Relaxed crystal structures

NaAl(CO3)(OH)2 (Imma), relaxed in r2SCAN:
{"group": "Imma", "cell": {"a": 5.578, "b": 6.729, "c": 10.381}, "sites": [["Na", "4a", 0, 0, 0], ["Al", "4c", 0.25, 0.25, 0.25], ["H", "8h", 0, 0.0503, 0.72], ["C", "4e", 0, 0.25, 0.4982], ["O", "4e", 0, 0.25, 0.6192], ["O", "8h", 0, 0.0676, 0.2246], ["O", "8i", 0.2018, 0.25, 0.4351]]}
